Relaxed point defects in CaSiO3 (P-1)

Each is one defect in a periodic cell, named by the atoms that it adds and removes. Nearby atoms may have rearranged, and its site needn't be the most stable one. Unless it was free, the lattice is the bulk crystal's, which may come from another functional.

Sb in place of one Si atom (Ca12O36SbSi11, charge -3), loosely relaxed in HSE06:
60
Lattice="-0.7362 5.4788 7.6741 6.3461 -1.8405 7.6672 7.0676 7.3199 -0.0054" pbc="T T T"
O 7.185 7.082 1.541
O 1.8 1.656 2.083
Ca 4.911 3.6 2.186
Si 1.428 0.163 2.424
O 5.066 5.449 3.646
O 5.155 1.837 3.68
O 8.29 7.232 3.986
Ca 1.266 1.925 5.183
Si 4.96 5.232 5.217
Si 4.999 2.064 5.251
Ca 8.428 5.472 5.315
Si 4.929 9.392 5.276
Ca 1.179 5.525 5.379
O 4.701 3.648 5.563
O 3.684 1.291 5.863
O 3.653 6.01 5.857
O 10.67 5.991 5.972
O 6.247 5.612 6.115
O 6.286 1.713 6.16
O 6.181 9.008 6.208
O 8.583 3.833 6.94
O 1.691 7.251 6.885
Si 3.289 7.283 6.864
Si 10.368 7.349 6.886
O 8.76 7.389 6.892
O 1.533 3.559 7.172
Ca 6.253 10.956 7.624
Ca 6.184 3.605 7.682
Ca 6.602 7.265 7.719
Ca 6.699 0.046 7.946
Si 9.529 3.729 8.244
O 11.139 3.853 8.234
O 4.191 7.225 8.189
O 11.263 7.344 8.211
Si 2.393 3.494 8.527
O 3.995 3.588 8.496
O 9.283 2.279 8.889
O 6.496 1.924 9.163
O 6.413 5.339 9.189
O 6.481 9.188 9.19
O 9.117 4.982 9.299
O 9.135 9.463 9.424
O 1.972 4.72 9.544
O 8.002 7.182 9.773
Ca 11.376 5.498 9.895
Ca 4.219 5.517 9.954
Si 7.748 5.526 10.106
Si 7.781 8.764 10.065
Ca 4.584 1.861 10.294
Sb 7.889 2.288 10.571
O 11.288 7.157 11.403
O 4.3 3.862 11.473
O 7.679 9.09 11.625
O 7.681 5.57 11.703
O 6.398 1.825 11.992
Si 11.276 10.753 12.993
Ca 7.715 7.353 13.112
O 10.894 9.146 13.085
O 9.964 6.822 13.667
O 5.441 3.78 13.973

P in place of one Si atom (Ca12O36PSi11, charge +1), loosely relaxed in r2SCAN:
60
Lattice="-0.7362 5.4788 7.6741 6.3461 -1.8405 7.6672 7.0676 7.3199 -0.0054" pbc="T T T"
O 7.187 7.302 1.494
O 2.655 4.162 1.794
O 1.785 1.907 2.135
Ca 5.032 3.63 2.295
Si 1.418 0.265 2.404
P 1.43 3.398 2.391
O 5.048 1.804 3.695
O 5.035 5.525 3.69
O 1.327 3.65 3.873
O 8.38 7.366 3.96
Si 4.929 2.078 5.262
Si 4.922 5.258 5.252
Ca 8.395 5.497 5.342
Ca 1.336 5.49 5.37
O 4.594 3.664 5.512
Ca 8.407 9.168 5.453
O 3.625 1.31 5.924
O 3.613 5.999 5.942
O 10.699 5.998 5.929
O 6.226 1.752 6.172
O 6.223 5.588 6.155
O 6.227 9.057 6.158
O 1.653 7.321 6.932
Si 3.267 7.318 6.894
O 8.737 7.323 6.922
Si 10.346 7.314 6.882
O 8.489 3.628 7.14
O 1.446 3.669 7.101
Ca 6.514 -0.027 7.635
Ca 6.123 3.699 7.602
Ca 6.121 10.985 7.635
Ca 6.519 7.317 7.714
O 4.145 7.335 8.238
O 11.238 7.332 8.219
O 3.941 3.647 8.419
O 10.984 3.605 8.441
Si 2.332 3.678 8.444
Si 9.388 3.675 8.457
O 6.532 1.889 9.246
O 6.451 5.386 9.175
O 6.439 9.257 9.184
O 1.984 5.015 9.386
O 9.049 4.964 9.429
O 9.033 9.693 9.411
O 8.063 7.324 9.82
Ca 4.218 1.785 9.938
Ca 4.288 5.492 9.991
Ca 11.349 5.509 9.985
Si 7.735 5.734 10.092
Si 7.737 8.914 10.082
O 4.307 3.642 11.356
O 11.392 7.307 11.356
O 7.614 5.457 11.651
O 7.631 9.177 11.651
Si 11.27 7.55 12.93
Si 11.262 10.713 12.915
Ca 7.678 7.347 13.061
O 10.938 9.131 13.218
O 9.964 6.781 13.583
O 5.506 3.73 13.81

P in place of one Si atom (Ca12O36PSi11, charge -1), loosely relaxed in r2SCAN:
60
Lattice="-0.7362 5.4788 7.6741 6.3461 -1.8405 7.6672 7.0676 7.3199 -0.0054" pbc="T T T"
O 7.185 7.219 1.492
O 1.691 1.852 2.201
Ca 4.692 3.668 2.32
Si 1.415 0.239 2.402
Si 1.233 3.379 2.75
O 2.565 4.076 3.325
O 5.186 5.55 3.641
O 5.078 1.807 3.663
O 0.241 3.336 4.043
O 8.398 7.271 3.956
Si 4.973 2.08 5.231
Ca 1.392 5.278 5.162
Si 5.019 5.277 5.197
Ca 8.475 5.479 5.32
Ca 8.352 9.118 5.398
O 4.728 3.68 5.495
O 3.685 6.01 5.85
O 3.651 1.354 5.905
O 10.766 6.043 5.932
O 6.272 1.709 6.125
O 6.295 5.613 6.134
O 6.161 8.99 6.154
O 1.661 7.23 6.837
Si 3.264 7.281 6.838
O 8.78 7.341 6.925
Si 10.393 7.356 6.88
O 8.64 3.808 6.974
O 1.494 3.576 7.105
Ca 6.195 3.658 7.59
Ca 6.169 10.959 7.611
Ca 6.636 0.008 7.719
Ca 6.513 7.31 7.716
O 4.116 7.285 8.201
O 11.296 7.386 8.21
P 9.424 3.52 8.304
O 10.985 3.797 8.257
O 3.974 3.615 8.432
Si 2.363 3.608 8.463
O 6.666 2.034 9.147
O 6.437 5.373 9.122
O 6.428 9.22 9.186
O 9.052 4.9 9.27
O 1.984 4.962 9.375
O 9.067 9.635 9.44
O 8.058 7.267 9.799
Ca 4.276 5.515 9.935
Ca 11.313 5.512 9.893
Si 7.764 5.65 10.002
Ca 4.477 1.822 10.074
Si 7.737 8.868 10.067
O 11.201 7.217 11.342
O 4.324 3.752 11.371
O 7.656 5.359 11.562
O 7.639 9.12 11.642
Ca 7.679 7.232 12.948
Si 11.234 7.542 12.901
Si 11.326 10.747 12.922
O 10.969 9.148 13.132
O 9.92 6.816 13.615
O 5.565 3.724 13.825

P in place of one Si atom (Ca12O36PSi11, atomic moments summing to 0.5 μB), loosely relaxed in r2SCAN:
60
Lattice="-0.7362 5.4788 7.6741 6.3461 -1.8405 7.6672 7.0676 7.3199 -0.0054" pbc="T T T"
O 7.116 7.329 1.513
O 2.717 4.05 1.718
O 1.676 1.652 2.168
Ca 5.017 3.611 2.278
Si 1.417 3.272 2.411
P 8.41 7.335 2.44
O 5.056 1.794 3.692
O 5.053 5.503 3.69
O 1.342 3.617 3.97
O 8.311 7.449 3.987
Si 4.937 2.059 5.259
Si 4.936 5.231 5.251
Ca 1.327 5.46 5.335
Ca 8.394 5.471 5.319
O 4.603 3.643 5.517
Ca 8.42 9.227 5.47
O 3.631 1.298 5.923
O 3.626 5.983 5.925
O 10.696 5.994 5.893
O 6.233 1.723 6.159
O 6.239 5.557 6.153
O 6.222 9.06 6.16
O 1.665 7.298 6.916
Si 3.273 7.293 6.89
O 8.734 7.297 6.897
Si 10.342 7.295 6.866
O 8.515 3.618 7.125
O 1.437 3.66 7.133
Ca 6.157 3.634 7.643
Ca 6.552 -0.025 7.69
Ca 6.535 7.297 7.691
Ca 6.122 10.967 7.659
O 4.175 7.312 8.218
O 11.213 7.294 8.212
O 3.952 3.634 8.415
O 11 3.612 8.432
Si 9.391 3.577 8.472
Si 2.344 3.689 8.461
O 6.468 1.834 9.193
O 6.459 5.402 9.158
O 6.454 9.198 9.176
O 2.058 5.122 9.297
O 9.027 4.882 9.446
O 9.051 9.708 9.439
O 8.123 7.304 9.807
Ca 4.272 1.771 9.928
Ca 4.307 5.499 9.976
Ca 11.284 5.498 9.978
Si 7.747 5.719 10.082
Si 7.759 8.897 10.081
O 4.336 3.65 11.354
O 11.357 7.284 11.358
O 7.6 5.464 11.643
O 7.631 9.125 11.657
Si 11.265 7.543 12.929
Si 11.274 10.707 12.911
Ca 7.68 7.316 13.078
O 10.93 9.125 13.2
O 9.967 6.771 13.593
O 5.501 3.71 13.832

P in place of one Si atom (Ca12O36PSi11, charge +1), relaxed in HSE06:
60
Lattice="-0.7362 5.4788 7.6741 6.3461 -1.8405 7.6672 7.0676 7.3199 -0.0054" pbc="T T T"
O 7.178 7.239 1.493
O 1.749 1.858 2.102
Ca 5.021 3.562 2.315
Si 1.409 0.268 2.394
O 5.073 1.757 3.694
O 5.054 5.501 3.669
O 8.337 7.353 3.949
O 1.301 3.664 3.984
Si 4.935 5.223 5.231
Si 4.945 2.048 5.256
Ca 8.395 5.53 5.271
Si 4.935 9.384 5.276
Ca 1.334 5.447 5.387
Ca 8.429 9.173 5.422
O 4.586 3.633 5.472
O 3.656 1.276 5.935
O 3.646 5.987 5.926
O 10.69 5.974 5.917
O 6.244 5.526 6.133
O 6.257 1.755 6.151
O 6.238 9.031 6.157
O 1.672 7.306 6.908
Si 3.28 7.295 6.883
O 8.741 7.296 6.907
Si 10.348 7.281 6.881
O 1.425 3.641 7.134
O 8.559 3.624 7.282
Ca 6.076 3.648 7.623
Ca 6.169 10.969 7.625
Ca 6.534 -0.014 7.679
Ca 6.524 7.286 7.68
O 4.154 7.314 8.227
O 11.224 7.278 8.224
O 3.915 3.629 8.422
O 10.883 3.635 8.433
Si 2.312 3.644 8.469
P 9.378 3.646 8.541
O 6.441 1.931 9.183
O 6.447 5.357 9.16
O 6.427 9.216 9.203
O 9.043 2.403 9.446
O 9.05 4.912 9.41
O 1.969 4.959 9.423
O 9.024 9.649 9.421
O 8.067 7.28 9.818
Ca 4.243 1.781 9.935
Ca 4.264 5.448 9.994
Ca 11.396 5.531 10.021
Si 7.708 1.568 10.091
Si 7.705 5.709 10.085
Si 7.734 8.873 10.088
O 4.31 3.618 11.373
O 11.384 7.309 11.37
O 7.631 5.409 11.631
O 7.633 9.126 11.661
Si 11.27 10.701 12.931
Ca 7.687 7.265 13.027
O 10.962 9.118 13.258
O 9.974 6.771 13.589
O 5.499 3.734 13.831

P in place of one Si atom (Ca12O36PSi11, atomic moments summing to 0.7 μB), relaxed in HSE06:
60
Lattice="-0.7362 5.4788 7.6741 6.3461 -1.8405 7.6672 7.0676 7.3199 -0.0054" pbc="T T T"
O 7.16 7.224 1.496
O 1.715 1.837 2.166
Ca 4.967 3.621 2.33
Si 1.385 0.246 2.414
O 2.747 4.258 2.36
Si 1.365 3.41 2.551
O 5.099 1.761 3.692
O 5.171 5.553 3.688
O 8.333 7.3 3.965
O 0.922 3.541 4.085
Si 4.956 2.064 5.249
Si 4.968 5.249 5.23
Ca 1.337 5.411 5.334
Ca 8.409 5.489 5.302
O 4.605 3.655 5.44
Ca 8.385 9.12 5.439
O 3.658 1.303 5.922
O 3.651 6.001 5.888
O 10.724 6.002 5.903
O 6.261 1.764 6.154
O 6.241 5.541 6.178
O 6.201 8.997 6.159
O 1.669 7.289 6.887
Si 3.275 7.298 6.861
O 8.761 7.307 6.916
Si 10.367 7.3 6.872
O 8.63 3.866 7.025
O 1.428 3.622 7.142
Ca 6.138 3.654 7.634
Ca 6.145 10.961 7.62
Ca 6.577 0.003 7.715
Ca 6.521 7.281 7.705
O 4.145 7.301 8.206
O 11.253 7.31 8.209
O 3.925 3.636 8.418
P 9.298 3.561 8.407
O 10.851 3.585 8.412
Si 2.319 3.631 8.474
O 6.525 1.947 9.172
O 6.424 5.36 9.173
O 6.44 9.221 9.182
O 9.031 4.918 9.292
O 1.954 4.946 9.426
O 9.053 9.629 9.424
O 8.058 7.269 9.793
Ca 4.322 1.794 9.949
Ca 4.253 5.476 9.973
Ca 11.321 5.498 9.961
Si 7.738 5.675 10.043
Si 7.742 8.862 10.067
O 4.333 3.652 11.363
O 11.336 7.282 11.35
O 7.683 5.393 11.599
O 7.634 9.113 11.637
Si 11.269 7.539 12.921
Si 11.298 10.72 12.92
Ca 7.687 7.273 13.003
O 10.993 9.128 13.219
O 9.953 6.788 13.581
O 5.519 3.748 13.834

P in place of one Si atom (Ca12O36PSi11, charge -1), relaxed in HSE06:
60
Lattice="-0.7362 5.4788 7.6741 6.3461 -1.8405 7.6672 7.0676 7.3199 -0.0054" pbc="T T T"
O 7.185 7.223 1.494
O 1.69 1.845 2.199
Ca 4.675 3.668 2.335
Si 1.411 0.237 2.407
Si 1.232 3.371 2.736
O 2.548 4.075 3.324
O 5.183 5.546 3.647
O 5.085 1.808 3.665
O 0.243 3.329 4.023
O 8.385 7.263 3.957
Si 4.978 2.082 5.23
Ca 1.401 5.293 5.15
Si 5.019 5.272 5.2
Ca 8.475 5.471 5.327
Ca 8.352 9.116 5.399
O 4.729 3.678 5.498
O 3.695 6.021 5.848
O 3.661 1.347 5.9
O 10.773 6.043 5.927
O 6.28 1.714 6.116
O 6.293 5.607 6.136
O 6.164 8.991 6.154
O 1.669 7.236 6.832
Si 3.269 7.287 6.835
O 8.789 7.343 6.915
Si 10.4 7.354 6.875
O 8.653 3.81 6.994
O 1.49 3.581 7.113
Ca 6.19 3.654 7.6
Ca 6.168 10.962 7.618
Ca 6.637 0.003 7.706
Ca 6.511 7.312 7.711
O 4.114 7.287 8.199
O 11.302 7.385 8.201
P 9.423 3.518 8.324
O 10.974 3.809 8.266
O 3.964 3.617 8.442
Si 2.356 3.608 8.468
O 6.655 2.022 9.144
O 6.44 5.376 9.119
O 6.418 9.22 9.187
O 9.051 4.903 9.266
O 1.976 4.958 9.382
O 9.05 9.64 9.442
O 8.052 7.272 9.792
Ca 4.277 5.51 9.941
Ca 11.315 5.509 9.9
Si 7.766 5.658 9.994
Ca 4.464 1.824 10.076
Si 7.726 8.867 10.066
O 11.203 7.218 11.345
O 4.339 3.748 11.375
O 7.657 5.368 11.551
O 7.636 9.112 11.64
Ca 7.691 7.231 12.946
Si 11.242 7.547 12.902
Si 11.331 10.744 12.922
O 10.97 9.149 13.13
O 9.931 6.821 13.616
O 5.57 3.717 13.822

Ti in place of one Ca atom (Ca11O36Si12Ti, charge +2), loosely relaxed in r2SCAN:
60
Lattice="-0.7362 5.4788 7.6741 6.3461 -1.8405 7.6672 7.0676 7.3199 -0.0054" pbc="T T T"
O 7.341 7.739 1.225
Ca 4.991 3.639 2.285
Si 1.496 0.332 2.355
Si 1.498 3.311 2.371
O 2.178 1.822 2.493
Ca 5.113 7.271 2.456
O 5.292 1.829 3.703
O 1.002 3.719 3.836
O 4.938 5.477 3.79
O 8.027 7.227 3.788
Si 4.975 2.03 5.24
Ca 1.277 5.451 5.282
Ca 8.288 5.505 5.329
Ca 8.314 9.148 5.282
Si 4.858 5.236 5.36
O 4.733 3.599 5.624
O 3.592 1.291 5.725
O 10.627 5.982 5.786
O 3.497 5.957 6.025
O 6.182 1.486 6.249
O 6.172 8.988 6.179
O 6.15 5.622 6.25
Si 10.374 7.322 6.717
O 8.79 7.354 6.918
Si 3.138 7.296 6.968
O 1.454 3.608 7.084
O 8.529 3.692 7.127
Ti 6.427 -0.015 7.529
Ca 6.181 3.667 7.646
Ca 6.164 10.97 7.624
Ca 6.519 7.317 7.771
O 11.533 7.342 7.895
O 4.047 7.308 8.288
Si 2.356 3.586 8.426
O 3.973 3.594 8.427
Si 9.434 3.734 8.462
O 11.053 3.706 8.455
O 6.611 1.396 8.931
O 6.475 5.277 9.231
O 6.458 9.366 9.223
O 9.022 2.418 9.419
O 1.954 4.887 9.398
O 9.122 5.057 9.422
O 9.106 9.584 9.39
O 7.937 7.325 9.795
Ca 4.353 1.786 9.975
Ca 4.28 5.499 9.98
Si 7.764 5.723 10.109
Si 7.755 8.925 10.089
O 4.444 3.628 11.373
O 11.238 7.298 11.406
O 7.693 5.477 11.681
O 7.699 9.184 11.664
Si 11.258 10.742 12.915
Ca 7.662 7.372 13.032
Si 11.2 7.528 12.991
O 11.071 9.159 13.287
O 9.865 6.787 13.679
O 5.418 3.987 13.902
O 7.81 5.472 14.707

Ti in place of one Ca atom (Ca11O36Si12Ti, atomic moments summing to 1.7 μB), loosely relaxed in r2SCAN:
60
Lattice="-0.7362 5.4788 7.6741 6.3461 -1.8405 7.6672 7.0676 7.3199 -0.0054" pbc="T T T"
O 7.247 7.511 1.388
O 2.707 4.218 1.773
Ca 5.003 3.64 2.285
Si 1.456 0.29 2.396
Si 1.447 3.371 2.425
O 2.025 1.833 2.487
O 5.149 1.807 3.684
O 5.042 5.522 3.722
O 1.146 3.775 3.947
O 8.212 7.177 3.894
Si 4.954 2.049 5.246
Si 4.93 5.246 5.284
Ca 8.385 9.148 5.274
Si 4.922 9.383 5.292
Ca 1.308 5.498 5.398
Ca 8.375 5.453 5.356
O 4.653 3.637 5.534
O 3.614 1.293 5.838
O 10.669 5.983 5.891
O 3.612 5.988 5.968
O 6.215 1.662 6.191
O 6.22 5.572 6.203
O 6.237 9.025 6.159
Si 10.339 7.317 6.832
Si 3.258 7.303 6.935
O 8.73 7.336 6.875
O 1.646 7.314 6.999
O 1.456 3.613 7.109
O 8.53 3.666 7.143
Ti 6.416 -0.005 7.59
Ca 6.163 3.613 7.644
Ca 6.167 11.022 7.626
Ca 6.551 7.312 7.725
O 11.237 7.333 8.166
O 4.169 7.308 8.26
O 3.956 3.61 8.417
O 11.036 3.673 8.437
Si 2.344 3.617 8.451
Si 9.425 3.689 8.479
O 6.52 1.639 9.091
O 6.466 5.302 9.211
O 6.451 9.325 9.216
O 1.981 4.943 9.39
O 9.093 5.012 9.43
O 9.072 9.632 9.429
O 7.983 7.314 9.764
Ca 4.321 1.753 9.923
Ca 4.279 5.487 9.974
Ca 11.422 5.517 9.98
Si 7.752 5.719 10.102
Si 7.743 8.904 10.094
O 4.327 3.642 11.358
O 11.33 7.291 11.383
O 7.667 5.492 11.672
O 7.667 9.113 11.674
Si 11.267 10.734 12.918
Ca 7.673 7.318 13.136
O 11.016 9.141 13.247
O 9.963 6.792 13.648
O 5.474 3.83 13.842

Ti in place of one Ca atom (Ca11O36Si12Ti, charge -2, atomic moments summing to 1.7 μB), loosely relaxed in r2SCAN:
60
Lattice="-0.7362 5.4788 7.6741 6.3461 -1.8405 7.6672 7.0676 7.3199 -0.0054" pbc="T T T"
O 7.222 7.237 1.336
O 2.641 4.108 1.697
Si 1.422 0.611 2.308
Ca 4.837 3.497 2.307
Si 1.392 3.089 2.352
O 2.6 1.872 2.93
O 5.016 5.437 3.694
O 5.433 1.775 3.769
O 8.103 7.324 3.802
O 1.015 3.68 3.871
Ca 1.419 1.846 5.181
Ca 8.329 5.57 5.213
Si 5.057 1.997 5.299
Si 4.917 5.193 5.26
Ca 1.226 5.435 5.313
Si 4.911 9.355 5.251
O 4.673 3.586 5.547
O 3.701 1.224 5.837
O 3.587 5.939 5.913
O 10.636 5.937 5.913
O 6.236 8.983 6.093
O 6.204 5.587 6.156
O 6.257 1.645 6.318
Si 10.357 7.287 6.846
O 1.638 7.272 6.947
Si 3.242 7.256 6.885
O 8.747 7.344 6.859
O 1.444 3.648 7.089
O 8.507 3.67 7.117
Ca 6.141 10.968 7.625
Ca 6.153 3.649 7.688
Ca 6.551 7.316 7.7
Ti 6.544 -0.007 7.922
O 4.163 7.26 8.201
O 11.227 7.3 8.197
O 10.986 3.598 8.439
O 3.903 3.666 8.439
Si 9.367 3.608 8.48
Si 2.283 3.729 8.465
O 6.445 1.898 9.084
O 6.429 5.407 9.212
O 6.381 9.21 9.211
O 1.957 5.093 9.331
O 9.043 4.944 9.435
O 8.979 9.735 9.441
O 8.073 7.326 9.781
Ca 4.328 1.783 9.913
Ca 11.485 5.455 9.957
Ca 4.174 5.555 10.02
Si 7.747 5.734 10.096
Si 7.706 8.904 10.09
O 11.242 7.265 11.344
O 4.271 3.664 11.374
O 7.652 5.493 11.665
O 7.622 9.128 11.671
Si 11.253 10.722 12.935
Ca 7.635 7.315 13.149
O 11.007 9.114 13.221
O 9.953 6.76 13.623
O 5.449 3.826 13.851

Ti in place of one Ca atom (Ca11O36Si12Ti, charge -1, atomic moments summing to 0.9 μB), loosely relaxed in r2SCAN:
60
Lattice="-0.7362 5.4788 7.6741 6.3461 -1.8405 7.6672 7.0676 7.3199 -0.0054" pbc="T T T"
O 4.656 5.45 0.78
O 7.255 7.341 1.226
O 2.65 4.122 1.706
Si 1.443 0.59 2.294
Si 1.418 3.109 2.339
Ca 4.871 3.52 2.314
O 2.553 1.863 2.904
O 4.979 5.444 3.725
O 5.426 1.785 3.772
O 0.952 3.665 3.829
O 8.024 7.327 3.752
Ca 1.381 1.837 5.198
Ca 8.314 5.576 5.223
Si 5.051 1.992 5.305
Si 4.891 5.2 5.293
Ca 1.214 5.429 5.29
Si 4.891 9.346 5.258
O 4.692 3.583 5.577
O 3.682 1.229 5.814
O 10.634 5.939 5.897
O 3.547 5.932 5.954
O 6.217 8.973 6.101
O 6.186 5.603 6.175
O 6.234 1.589 6.338
Si 10.377 7.29 6.832
Si 3.21 7.262 6.915
O 8.768 7.347 6.883
O 1.59 7.286 7.002
O 1.451 3.634 7.084
O 8.514 3.674 7.12
Ca 6.145 10.947 7.604
Ca 6.163 3.662 7.674
Ca 6.547 7.316 7.719
Ti 6.544 -0.02 7.903
O 11.336 7.309 8.142
O 4.139 7.273 8.226
O 3.92 3.657 8.445
Si 9.382 3.624 8.479
Si 2.3 3.708 8.458
O 6.488 1.797 8.987
O 6.444 5.386 9.219
O 6.397 9.238 9.213
O 1.957 5.074 9.333
O 9.066 4.958 9.439
O 9.005 9.722 9.443
O 8.062 7.328 9.793
Ca 4.344 1.799 9.937
Ca 11.492 5.428 9.997
Ca 4.201 5.546 10.02
Si 7.759 5.732 10.103
Si 7.717 8.912 10.094
O 11.236 7.261 11.346
O 4.31 3.66 11.38
O 7.662 5.487 11.672
O 7.623 9.146 11.674
Si 11.257 10.722 12.939
Ca 7.626 7.328 13.122
O 11.017 9.113 13.225
O 9.924 6.756 13.631
O 5.44 3.847 13.876

Ti in place of one Ca atom (Ca11O36Si12Ti, charge +1, atomic moments summing to 0.9 μB), loosely relaxed in r2SCAN:
60
Lattice="-0.7362 5.4788 7.6741 6.3461 -1.8405 7.6672 7.0676 7.3199 -0.0054" pbc="T T T"
O 7.279 7.632 1.286
Ca 4.99 3.636 2.283
Si 1.463 0.315 2.361
Si 1.461 3.345 2.385
O 2.096 1.831 2.467
O 5.239 1.816 3.699
O 4.986 5.5 3.753
O 8.095 7.21 3.83
O 1.062 3.744 3.885
Si 4.972 2.034 5.249
Si 4.892 5.24 5.32
Ca 1.287 5.476 5.33
Ca 8.329 5.487 5.332
Ca 8.346 9.149 5.274
Si 4.884 9.374 5.304
O 4.701 3.615 5.581
O 3.604 1.287 5.775
O 10.648 5.984 5.835
O 3.551 5.967 5.997
O 6.199 1.566 6.242
O 6.183 5.599 6.224
O 6.203 9.003 6.161
Si 10.355 7.319 6.775
Si 3.188 7.297 6.949
O 8.756 7.346 6.895
O 1.454 3.612 7.09
O 8.528 3.679 7.126
Ti 6.405 -0.011 7.558
Ca 6.172 3.639 7.643
Ca 6.162 10.993 7.616
Ca 6.529 7.316 7.743
O 11.392 7.344 8.032
O 4.102 7.307 8.271
Si 2.346 3.602 8.433
O 3.961 3.608 8.419
O 11.042 3.687 8.443
Si 9.427 3.714 8.462
O 6.551 1.519 8.997
O 6.468 5.287 9.216
O 6.449 9.351 9.216
O 9.03 2.406 9.426
O 1.957 4.911 9.393
O 9.11 5.042 9.413
O 9.087 9.604 9.4
O 7.951 7.321 9.773
Ca 4.336 1.766 9.938
Ca 4.276 5.49 9.979
Ca 11.446 5.472 10.046
Si 7.757 5.721 10.096
Si 7.745 8.917 10.085
O 4.394 3.631 11.365
O 11.272 7.295 11.389
O 7.682 5.485 11.667
O 7.68 9.15 11.663
Si 11.265 10.736 12.917
Ca 7.672 7.343 13.074
O 11.041 9.148 13.267
O 9.912 6.787 13.661
O 5.444 3.902 13.886
O 7.896 5.472 14.673

Ti in place of one Ca atom (Ca11O36Si12Ti, charge -4), loosely relaxed in r2SCAN:
60
Lattice="-0.7362 5.4788 7.6741 6.3461 -1.8405 7.6672 7.0676 7.3199 -0.0054" pbc="T T T"
O 7.244 7.175 1.458
O 2.13 1.822 1.906
Ca 4.849 3.579 2.225
Si 1.305 0.449 2.496
Si 1.257 3.163 2.465
O 5.057 1.798 3.689
O 5.085 5.423 3.657
O 1.404 3.481 4.071
O 8.386 7.426 4.092
Ti 7.307 9.12 4.675
Si 5.019 5.231 5.227
Si 4.993 2.038 5.267
Ca 1.391 5.341 5.387
Ca 8.484 5.525 5.389
O 4.734 3.636 5.563
O 10.77 6.042 5.813
O 3.698 5.962 5.887
O 3.723 1.312 5.989
O 3.819 8.62 5.983
O 6.36 1.701 6.07
O 6.302 5.583 6.144
O 6.703 9.155 6.427
O 1.765 7.323 6.815
Si 3.379 7.304 6.83
Si 10.409 7.291 6.86
O 8.843 7.099 7.062
O 8.513 3.651 7.173
O 1.412 4.017 7.278
Ca 6.646 -0.065 7.645
Ca 6.15 3.631 7.617
Ca 6.09 10.954 7.595
Ca 6.626 7.368 7.677
O 4.211 7.222 8.211
O 11.361 7.255 8.163
O 10.949 3.624 8.484
O 3.876 3.685 8.479
Si 2.254 3.749 8.59
Si 9.342 3.658 8.562
O 6.497 1.918 9.062
O 6.423 5.281 9.2
O 6.317 9.304 9.275
O 8.954 9.615 9.339
O 9.049 5.051 9.433
O 8.922 2.425 9.574
O 1.937 4.889 9.738
O 7.784 7.325 9.831
Ca 4.301 1.712 9.896
Ca 4.229 5.482 9.991
Ca 11.426 5.621 10.088
Si 7.695 5.709 10.104
Si 7.653 8.938 10.097
O 10.209 7.456 11.129
O 4.373 3.616 11.307
O 7.606 5.41 11.662
O 7.602 9.236 11.665
Si 11.246 7.523 12.425
Si 11.29 10.636 12.858
Ca 7.94 7.359 12.988
O 10.832 9.105 13.185
O 5.524 3.688 13.76

Ti in place of one Ca atom (Ca11O36Si12Ti, charge -3, atomic moments summing to 0.8 μB), loosely relaxed in r2SCAN:
60
Lattice="-0.7362 5.4788 7.6741 6.3461 -1.8405 7.6672 7.0676 7.3199 -0.0054" pbc="T T T"
O 7.249 7.244 1.447
O 2.184 1.831 1.95
Ca 4.88 3.603 2.252
Si 1.365 0.435 2.459
Si 1.294 3.171 2.478
O 5.13 1.801 3.668
O 5.093 5.498 3.684
O 8.359 7.387 4.049
O 1.382 3.508 4.09
Ti 7.436 9.102 4.662
Si 5.038 2.036 5.243
Si 5.011 5.231 5.244
Ca 1.398 5.361 5.409
Ca 8.463 5.505 5.409
O 4.746 3.632 5.532
O 3.767 1.277 5.926
O 3.685 5.933 5.929
O 10.748 5.992 5.863
O 3.824 8.57 5.992
O 6.389 1.722 6.077
O 6.288 5.608 6.159
O 6.352 9.117 6.275
O 1.762 7.317 6.848
Si 10.396 7.31 6.843
Si 3.373 7.276 6.871
O 8.81 7.209 6.988
O 8.532 3.655 7.176
O 1.393 3.901 7.26
Ca 6.628 -0.025 7.634
Ca 6.165 3.622 7.627
Ca 6.094 10.977 7.608
Ca 6.611 7.371 7.704
O 4.218 7.219 8.24
O 11.315 7.286 8.172
O 10.97 3.636 8.492
O 3.889 3.655 8.463
Si 2.27 3.704 8.568
Si 9.359 3.667 8.566
O 6.497 1.897 9.099
O 6.44 5.288 9.194
O 6.355 9.309 9.244
O 9.07 5.07 9.423
O 8.989 9.599 9.375
O 8.938 2.441 9.59
O 1.95 4.881 9.682
O 7.816 7.323 9.845
Ca 4.283 1.702 9.922
Ca 4.247 5.479 9.979
Si 7.709 5.705 10.107
Ca 11.413 5.651 10.073
Si 7.668 8.934 10.106
O 10.29 7.434 11.249
O 4.368 3.617 11.322
O 7.623 5.393 11.662
O 7.594 9.233 11.671
Si 11.306 7.497 12.587
Si 11.307 10.667 12.878
Ca 7.951 7.337 12.972
O 10.982 9.099 13.186
O 5.536 3.739 13.772
